Crystal record: Fr2NaLi3P2 (Pm)

Fr2NaLi3P2 was built from FrNa2P (Pmmn; itself a constructed crystal) by replacing 75% of the Na by Li in an ordered pattern.

Structure relaxed by PBEsol in the program VASP. Relaxed separately: the hybrid HSE06 (VASP) and the machine-learned potential PET-MAD-S 1.6.

Computing times, on virtual CPUs of a shared Intel Xeon server
Method | k-points | One run
PBEsol (VASP) | 5×4×4 | 2.1 min on 1 CPU
r2SCAN (VASP) | 5×4×4 | 7.6 min on 1 CPU
r2SCANh (VASP) | 3×2×2 | 7 min on 1 CPU
HSE06 (VASP) | 4×3×3 | 9.1 min on 16 CPUs
PET-MAD-S 1.6 | n/a | under 1 s on 1 CPU
One run is the wall time to compute the 8-atom cell from scratch, at fixed geometry with those k-points, plus any analysis of its bands, orbitals and charges, which differs between methods. Semilocal runs correct the energies, forces and stresses of HSE06 (VASP) for a coarse k-mesh, and a single run's time leaves them out.

The formation energy's elemental references include orthorhombic P. The HSE06 k-mesh is coarse, which can put its gap about 0.1 eV off.

Band gap (eV): PBEsol gives 0.38, HSE06 gives 0.95
Formation energy (eV/atom): PBEsol gives −0.419, HSE06 gives −0.456, PET-MAD-S 1.6 gives −0.537
Volume per atom (Å³): PBEsol gives 26.66, HSE06 gives 27.59, PET-MAD-S 1.6 gives 27.23
Bulk modulus (GPa): PBEsol gives 18, PET-MAD-S 1.6 gives 21
Harmonic-mean electron mass (m_e): PBEsol gives 0.147

In PBEsol the gap is direct; the valence edge is mainly P p; the conduction edge is mainly Fr s and P s. The hybrid r2SCANh in the program VASP disagrees on the band gap, giving 1.28 eV.

At 0 K, PBEsol finds no imaginary vibration at the zone centre. Its PBEsol energy of mixing from FrNa2P and FrLi2P in the Pmmn structure is +29 meV/atom.

data_Fr2NaLi3P2
_symmetry_space_group_name_H-M 'Pm'
_symmetry_Int_Tables_number 6
_cell_length_a 6.784
_cell_length_b 4.491
_cell_length_c 7.001
_cell_angle_alpha 90
_cell_angle_beta 90.55
_cell_angle_gamma 90
loop_
_atom_site_label
_atom_site_fract_x
_atom_site_fract_y
_atom_site_fract_z
Li1 0.5817 0 0.1754
Li2 0.4349 0.5 0.3068
Li3 0.593 0 0.8059
Na1 0.3775 0.5 0.7029
P1 0.3876 0 0.4759
P2 0.6482 0.5 0.0055
Fr1 0.085 0 0.0269
Fr2 0.892 0.5 0.5007